Relaxed structures from a DFT study of the Σ3 (77-5)/(-1 -1 11)[1-10] asymmetric tilt grain boundary in diamond-cubic Si

They can include metastable forms and reference structures, such as a clean host or a free molecule. Learned potentials proposed many of the starting structures, and made any amorphous part.

One form of the boundary (Si142), relaxed in r2SCAN:
142
Lattice="3.8497 0 0 1.9248 21.3474 -0.0073 0 1.9779 35.4351" pbc="T T T"
Si 0.962 0.612 0.255
Si 2.887 17.467 0.394
Si 4.812 14.133 0.781
Si 4.812 18.7 0.965
Si 2.887 10.818 1.183
Si 2.887 15.353 1.456
Si 0.962 7.584 1.568
Si 4.812 12.018 1.779
Si 2.887 4.226 1.926
Si 2.887 8.748 2.343
Si 0.962 5.448 2.484
Si 0.962 0.952 2.557
Si 2.887 2.164 3.074
Si 4.812 19.074 3.298
Si 2.887 15.746 3.815
Si 2.887 20.323 3.858
Si 4.812 12.321 4.082
Si 4.812 16.996 4.439
Si 0.962 5.8 4.76
Si 2.887 9.082 4.78
Si 2.887 13.68 4.978
Si 2.887 2.542 5.36
Si 0.962 10.346 5.375
Si 2.887 6.846 5.616
Si 0.962 3.739 5.81
Si 2.887 20.8 6.188
Si 4.812 13.732 6.587
Si 2.887 0.684 6.772
Si 4.812 17.536 6.773
Si 2.887 18.783 7.364
Si 4.812 11.543 7.487
Si 2.887 5.889 7.827
Si 0.962 4.508 7.963
Si 4.812 15.557 8.056
Si 2.887 11.368 8.852
Si 2.887 1.385 9.074
Si 2.887 15.42 9.39
Si 0.962 2.719 9.538
Si 2.887 19.374 9.685
Si 2.887 7.024 9.837
Si 2.887 9.406 10.215
Si 4.812 20.677 10.295
Si 2.887 13.274 10.404
Si 0.962 6.182 10.943
Si 2.887 17.294 10.881
Si 0.962 9.564 11.547
Si 0.962 3.902 11.647
Si 4.812 13.29 11.777
Si 4.812 17.176 12.235
Si 4.812 20.966 12.631
Si 0.962 7.582 12.751
Si 2.887 3.582 13.025
Si 0.962 11.325 13.018
Si 4.812 15.094 13.321
Si 4.812 18.951 13.796
Si 2.887 7.307 14.004
Si 2.887 1.455 14.107
Si 2.887 11.107 14.321
Si 2.887 14.944 14.684
Si 2.887 5.133 14.866
Si 2.887 18.796 15.165
Si 0.962 1.283 15.533
Si 2.887 9.07 15.5
Si 2.887 12.877 15.819
Si 0.962 4.97 16.231
Si 2.887 16.717 16.265
Si 2.887 20.581 16.73
Si 0.962 8.87 16.796
Si 4.812 12.682 17.131
Si 0.962 2.883 17.316
Si 4.812 16.563 17.619
Si 0.962 6.75 17.817
Si 4.812 20.43 18.12
Si 0.962 10.632 18.305
Si 4.812 14.444 18.64
Si 2.887 2.733 18.706
Si 2.887 6.596 19.171
Si 4.812 18.343 19.205
Si 2.887 10.436 19.616
Si 2.887 14.243 19.936
Si 4.812 22.03 19.903
Si 2.887 4.517 20.271
Si 2.887 18.18 20.57
Si 2.887 8.369 20.752
Si 2.887 12.207 21.114
Si 2.887 21.858 21.329
Si 2.887 16.006 21.432
Si 0.962 4.362 21.64
Si 0.962 8.219 22.115
Si 4.812 11.989 22.418
Si 2.887 19.731 22.411
Si 4.812 15.732 22.685
Si 0.962 2.348 22.805
Si 0.962 6.137 23.201
Si 0.962 10.023 23.659
Si 4.812 19.411 23.788
Si 4.812 13.749 23.889
Si 4.812 17.131 24.493
Si 2.887 6.02 24.555
Si 2.887 10.04 25.032
Si 0.962 2.636 25.141
Si 2.887 13.907 25.221
Si 2.887 16.289 25.599
Si 2.887 3.939 25.751
Si 4.812 20.595 25.898
Si 2.887 7.893 26.046
Si 2.887 21.928 26.362
Si 2.887 11.945 26.584
Si 0.962 7.757 27.38
Si 4.812 18.805 27.473
Si 2.887 17.424 27.609
Si 0.962 11.77 27.949
Si 2.887 4.53 28.071
Si 0.962 5.777 28.663
Si 2.887 22.63 28.664
Si 0.962 9.581 28.849
Si 2.887 2.513 29.248
Si 4.812 19.575 29.626
Si 2.887 16.468 29.82
Si 4.812 12.968 30.061
Si 2.887 20.772 30.076
Si 2.887 9.633 30.458
Si 2.887 14.231 30.656
Si 4.812 17.513 30.676
Si 0.962 6.317 30.997
Si 0.962 10.992 31.353
Si 2.887 2.991 31.578
Si 2.887 7.568 31.621
Si 0.962 4.239 32.138
Si 2.887 21.149 32.362
Si 4.812 22.361 32.879
Si 4.812 17.865 32.952
Si 2.887 14.565 33.093
Si 2.887 19.087 33.51
Si 0.962 11.295 33.657
Si 4.812 15.729 33.867
Si 2.887 7.96 33.98
Si 2.887 12.496 34.252
Si 0.962 4.613 34.471
Si 0.962 9.18 34.655
Si 2.887 5.846 35.042
Si 4.812 22.701 35.181

One form of the boundary (Si140), relaxed in r2SCAN:
140
Lattice="3.8497 0 -0.0002 1.9248 21.3474 -0.0036 0.6452 -4.3865 34.8726" pbc="T T T"
Si 1.891 2.306 0.221
Si 1.842 15.798 0.218
Si 1.981 20.251 0.401
Si 3.82 12.449 0.759
Si 3.755 16.986 0.912
Si 1.887 13.694 1.265
Si 1.923 9.234 1.59
Si 3.9 5.902 2.131
Si 3.837 10.481 2.13
Si 1.951 2.653 2.551
Si 1.966 7.131 2.745
Si 2.089 20.608 2.69
Si 2.141 0.459 3.343
Si 3.88 3.826 3.262
Si 3.677 17.382 3.263
Si 1.855 14.072 3.552
Si 5.577 18.613 3.861
Si 3.77 15.254 4.237
Si 3.798 10.862 4.487
Si 1.854 12.159 4.938
Si 1.966 7.435 5.122
Si 2.647 0.528 5.633
Si 3.997 4.033 5.635
Si 3.867 8.744 5.645
Si 5.108 19.505 6.01
Si 1.996 5.289 6.343
Si 0.693 1.762 6.362
Si 3.673 14.917 6.577
Si 1.775 13.554 6.845
Si 3.205 18.921 7.227
Si 3.724 9.01 8.003
Si 3.365 16.704 8.129
Si 1.144 1.469 8.648
Si 1.604 5.595 8.768
Si 1.776 12.483 8.895
Si 1.318 -0.881 8.981
Si 1.787 7.985 8.962
Si 3.734 11.144 9.094
Si 5.288 16.397 9.482
Si 3.12 2.249 9.796
Si 3.427 4.642 9.887
Si 3.242 -1.19 10.263
Si 5.354 14.238 10.513
Si 2.025 8.885 11.137
Si 5.226 18.026 11.193
Si 3.883 10.272 11.262
Si 3.15 0.698 11.651
Si 3.415 14.054 11.882
Si 3.145 5.064 12.244
Si 3.297 17.872 12.515
Si 2.889 7.397 12.753
Si 3.457 11.921 12.934
Si 1.23 0.471 12.989
Si 1.211 4.301 13.44
Si 3.347 15.764 13.529
Si 1.292 -1.68 14.058
Si 4.858 7.788 14.061
Si 1.496 11.737 14.304
Si 1.193 2.194 14.569
Si 5.266 15.596 14.863
Si 1.136 5.807 15.254
Si 3.215 -1.897 15.418
Si 5.139 9.661 15.447
Si 3.112 1.971 15.94
Si 5.313 13.498 15.894
Si 5.188 17.318 16.49
Si 3.079 5.659 16.566
Si 3.218 9.49 16.811
Si 3.159 -0.158 17.016
Si 3.382 13.352 17.23
Si 3.036 3.603 17.642
Si 3.259 17.113 17.856
Si 3.2 7.465 18.061
Si 3.34 11.296 18.305
Si 1.23 -0.363 18.382
Si 3.306 14.984 18.932
Si 1.105 3.457 18.977
Si 1.279 7.294 19.424
Si 3.203 18.852 19.454
Si 5.282 11.148 19.618
Si 1.152 1.359 20.009
Si 5.225 14.761 20.303
Si 4.923 5.219 20.568
Si 1.56 9.167 20.811
Si 5.126 18.635 20.814
Si 3.071 1.191 21.342
Si 5.207 12.654 21.432
Si 2.962 5.034 21.938
Si 5.189 16.485 21.883
Si 3.53 9.558 22.119
Si 3.121 -0.917 22.357
Si 3.273 11.891 22.628
Si 3.003 2.901 22.99
Si 3.268 16.258 23.221
Si 2.535 6.683 23.61
Si 1.192 -1.071 23.679
Si 4.393 8.07 23.734
Si 1.065 2.717 24.359
Si 3.176 18.146 24.609
Si 2.991 12.314 24.985
Si 3.298 14.706 25.076
Si 1.13 0.558 25.39
Si 2.684 5.811 25.778
Si 4.631 8.97 25.91
Si 5.1 17.836 25.891
Si 4.642 4.472 25.976
Si 4.815 11.36 26.104
Si 5.274 15.487 26.224
Si 3.053 0.251 26.742
Si 2.694 7.945 26.868
Si 3.214 -1.965 27.644
Si 4.643 3.401 28.026
Si 2.745 2.038 28.295
Si 4.423 11.666 28.529
Si 5.725 15.193 28.51
Si 1.31 -2.55 28.862
Si 2.551 8.211 29.227
Si 2.421 12.923 29.236
Si 3.771 16.427 29.239
Si 4.453 9.52 29.75
Si 4.564 4.796 29.934
Si 2.62 6.094 30.385
Si 2.648 1.701 30.635
Si 0.841 -1.658 31.011
Si 4.563 2.883 31.32
Si 4.277 16.496 31.529
Si 2.741 -0.427 31.609
Si 2.539 13.129 31.61
Si 4.452 9.825 32.127
Si 4.33 -3.653 32.182
Si 4.467 14.302 32.321
Si 2.581 6.475 32.742
Si 2.518 11.054 32.741
Si 4.495 7.721 33.282
Si 4.531 3.261 33.607
Si 2.663 -0.03 33.959
Si 2.598 4.506 34.113
Si 4.437 -3.296 34.471
Si 4.576 1.157 34.654
Si 4.527 14.649 34.651

One form of the boundary (Si140), relaxed in r2SCAN:
140
Lattice="3.8497 0 0.0004 1.9248 21.3474 -0.0053 -0.6147 -7.0467 34.3153" pbc="T T T"
Si 2.863 17.439 0.125
Si 0.962 0.601 0.307
Si 4.824 14.172 0.611
Si 4.791 18.644 0.762
Si 2.877 10.833 1.168
Si 2.9 15.388 1.24
Si 0.949 7.511 1.737
Si 4.797 12.074 1.707
Si 2.938 4.267 2.198
Si 2.866 8.739 2.327
Si 0.955 0.934 2.632
Si 1.025 5.443 2.899
Si 4.797 18.987 3.106
Si 2.879 2.159 3.193
Si 2.917 15.764 3.563
Si 2.87 20.189 3.73
Si 4.772 12.423 4.017
Si 4.852 16.942 4.277
Si 2.84 13.663 4.562
Si 2.847 9.06 4.683
Si 4.748 10.344 5.148
Si 1.073 5.751 5.282
Si 2.851 2.506 5.484
Si 3.028 6.981 5.901
Si 0.939 -0.797 6.067
Si 0.92 3.6 6.309
Si 2.855 0.433 6.541
Si 4.881 17.365 6.651
Si 2.683 14.193 6.807
Si 2.998 18.556 7.309
Si 4.49 10.956 7.375
Si 4.619 15.261 7.631
Si 2.597 12.176 7.901
Si 3.456 7.084 8.276
Si 2.613 1.363 8.645
Si 0.776 2.773 8.598
Si 3.753 9.358 8.907
Si 1.544 6.309 9.443
Si 3.42 18.853 9.67
Si 4.592 14.541 9.927
Si 2.603 13.169 10.005
Si 1.815 9.698 10.214
Si 1.8 -0.163 10.271
Si 1.372 4.181 10.426
Si 5.356 18.067 10.848
Si 1.693 7.702 11.328
Si 3.692 0.112 11.604
Si 1.927 11.569 11.582
Si 3.35 3.98 11.834
Si 5.221 15.89 11.782
Si 3.614 7.619 12.631
Si 3.572 -1.901 12.736
Si 3.802 11.521 12.924
Si 3.513 1.942 13.027
Si 3.361 15.532 13.181
Si 3.498 5.532 13.636
Si 1.637 -2.137 14.037
Si 3.656 9.468 14.083
Si 3.573 13.413 14.322
Si 1.589 1.714 14.386
Si 1.584 5.387 14.983
Si 3.503 17.085 15.002
Si 1.708 9.31 15.408
Si 1.575 -0.347 15.553
Si 1.648 13.214 15.695
Si 1.611 3.322 16.097
Si 1.599 16.927 16.366
Si 1.623 7.218 16.486
Si 3.5 -0.533 16.901
Si 1.631 11.147 16.87
Si 3.532 3.145 17.444
Si 1.663 14.825 17.413
Si 3.541 7.074 17.828
Si 3.565 -2.635 17.947
Si 3.552 10.97 18.216
Si 3.516 1.078 18.618
Si 3.589 14.639 18.761
Si 3.455 4.982 18.906
Si 1.66 -2.793 19.311
Si 3.579 8.905 19.331
Si 3.574 12.578 19.927
Si 1.59 0.879 19.991
Si 1.507 4.824 20.231
Si 3.527 16.429 20.277
Si 1.666 8.76 20.678
Si 1.802 -1.24 21.132
Si 1.65 12.35 21.287
Si 1.361 2.771 21.389
Si 1.591 16.193 21.578
Si 1.55 6.672 21.682
Si -0.057 -1.598 22.532
Si 1.814 10.312 22.48
Si 3.237 2.723 22.732
Si 1.472 14.18 22.71
Si 3.471 6.589 22.985
Si -0.192 -3.775 23.466
Si 3.791 10.111 23.888
Si 3.363 14.455 24.043
Si 3.348 4.594 24.1
Si 2.561 1.123 24.308
Si 0.572 -0.249 24.386
Si 1.744 -4.561 24.644
Si 3.619 7.983 24.87
Si 1.41 4.934 25.406
Si 4.388 11.519 25.715
Si 2.55 12.929 25.668
Si 1.707 7.208 26.037
Si 2.566 2.116 26.413
Si 0.544 -0.969 26.683
Si 0.673 3.336 26.938
Si 2.166 -4.264 27.004
Si 2.48 0.099 27.506
Si 0.282 -3.073 27.663
Si 2.308 13.859 27.772
Si 4.244 10.692 28.005
Si 4.224 15.089 28.247
Si 2.135 7.31 28.413
Si 2.313 11.786 28.83
Si 4.091 8.541 29.031
Si 0.416 3.948 29.166
Si 2.316 5.232 29.63
Si 2.324 0.629 29.751
Si 0.311 -2.65 30.036
Si 0.391 1.869 30.296
Si 2.294 -5.897 30.583
Si 2.246 -1.472 30.751
Si 2.284 12.133 31.121
Si 0.366 -4.695 31.208
Si 4.139 8.849 31.414
Si 4.208 13.358 31.682
Si 2.297 5.553 31.987
Si 2.225 10.025 32.116
Si 0.366 2.218 32.607
Si 4.214 6.781 32.577
Si 2.263 -1.096 33.074
Si 2.287 3.458 33.146
Si 0.373 -4.352 33.552
Si 0.34 0.12 33.703
Si 4.201 13.691 34.007
Si 2.301 -3.147 34.188

One form of the boundary (Si142), relaxed in r2SCAN:
142
Lattice="3.8497 0 0 1.9248 21.3474 -0.0062 0 0.8686 35.1397" pbc="T T T"
Si 2.887 17.434 0.2
Si 0.962 0.609 0.293
Si 4.812 14.166 0.653
Si 4.812 18.654 0.824
Si 2.887 10.828 1.16
Si 2.887 15.36 1.328
Si 0.962 7.548 1.678
Si 4.812 12.053 1.658
Si 2.887 4.269 2.148
Si 2.887 8.764 2.31
Si 0.962 0.946 2.619
Si 0.962 5.484 2.789
Si 2.887 2.16 3.21
Si 4.812 19.004 3.173
Si 2.887 15.718 3.679
Si 2.887 20.233 3.777
Si 4.812 12.354 3.939
Si 4.812 16.933 4.322
Si 2.887 9.146 4.66
Si 2.887 13.665 4.838
Si 0.962 5.89 5.121
Si 0.962 10.381 5.208
Si 2.887 2.518 5.527
Si 2.887 7.098 5.819
Si 0.962 3.742 6.056
Si 2.887 20.633 6.116
Si 4.812 13.674 6.434
Si 2.887 0.494 6.738
Si 4.812 17.384 6.665
Si 4.812 11.494 7.309
Si 2.887 18.593 7.283
Si 4.812 15.41 7.956
Si 2.887 7.358 8.151
Si 0.962 4.015 8.351
Si 2.887 11.261 8.637
Si 2.887 0.844 9.089
Si 2.887 5.322 9.245
Si 2.887 15.144 9.263
Si 0.962 2.061 9.64
Si 2.887 18.943 9.638
Si 2.887 9.144 9.671
Si 2.887 13.004 10.257
Si 4.812 20.168 10.278
Si 0.962 5.318 10.838
Si 2.887 16.883 10.827
Si 0.962 9.04 11.06
Si 4.812 12.849 11.612
Si 0.962 3.155 11.742
Si 4.812 16.677 12.158
Si 0.962 7.069 12.342
Si 4.812 20.41 12.602
Si 0.962 10.758 12.681
Si 2.887 2.931 13.064
Si 4.812 14.579 13.219
Si 2.887 6.807 13.656
Si 4.812 18.394 13.747
Si 2.887 10.579 14.035
Si 2.887 0.834 14.117
Si 2.887 14.402 14.569
Si 2.887 4.672 14.672
Si 2.887 18.212 15.096
Si 2.887 8.545 15.223
Si 0.962 0.673 15.494
Si 2.887 12.305 15.639
Si 0.962 4.498 16.028
Si 2.887 16.127 16.183
Si 0.962 8.357 16.559
Si 2.887 19.968 16.666
Si 4.812 12.126 16.986
Si 0.962 2.399 17.114
Si 4.812 15.953 17.528
Si 0.962 6.253 17.612
Si 4.812 19.806 18.025
Si 0.962 10.08 18.154
Si 2.887 2.238 18.474
Si 4.812 13.849 18.581
Si 2.887 6.079 18.957
Si 4.812 17.707 19.112
Si 2.887 9.901 19.501
Si 4.812 21.533 19.646
Si 2.887 13.661 19.917
Si 2.887 3.994 20.044
Si 2.887 17.534 20.468
Si 2.887 7.804 20.571
Si 2.887 21.372 21.023
Si 2.887 11.626 21.105
Si 0.962 3.812 21.393
Si 2.887 15.399 21.484
Si 0.962 7.627 21.921
Si 2.887 19.275 22.076
Si 0.962 1.796 22.538
Si 4.812 11.448 22.459
Si 4.812 15.137 22.798
Si 0.962 5.529 22.982
Si 4.812 19.05 23.398
Si 0.962 9.357 23.528
Si 4.812 13.166 24.08
Si 2.887 5.322 24.313
Si 4.812 16.888 24.302
Si 0.962 2.038 24.862
Si 2.887 9.202 24.883
Si 2.887 3.263 25.502
Si 2.887 13.061 25.469
Si 4.812 20.145 25.5
Si 2.887 7.062 25.877
Si 2.887 16.884 25.895
Si 2.887 21.362 26.051
Si 2.887 10.945 26.503
Si 4.812 18.191 26.789
Si 2.887 14.847 26.989
Si 0.962 6.796 27.184
Si 0.962 10.711 27.831
Si 2.887 3.613 27.857
Si 2.887 21.712 28.402
Si 0.962 4.822 28.475
Si 0.962 8.532 28.705
Si 2.887 1.573 29.024
Si 4.812 18.464 29.083
Si 2.887 15.108 29.321
Si 2.887 19.688 29.613
Si 4.812 11.825 29.932
Si 4.812 16.315 30.019
Si 2.887 8.541 30.302
Si 2.887 13.06 30.48
Si 0.962 5.272 30.818
Si 0.962 9.852 31.201
Si 2.887 1.973 31.363
Si 2.887 6.488 31.461
Si 2.887 20.046 31.93
Si 0.962 3.202 31.967
Si 4.812 16.722 32.351
Si 4.812 21.26 32.521
Si 2.887 13.441 32.83
Si 2.887 17.937 32.992
Si 0.962 10.153 33.482
Si 4.812 14.658 33.462
Si 2.887 6.846 33.812
Si 2.887 11.377 33.98
Si 0.962 3.552 34.316
Si 0.962 8.04 34.487
Si 4.812 21.597 34.846
Si 2.887 4.771 34.94
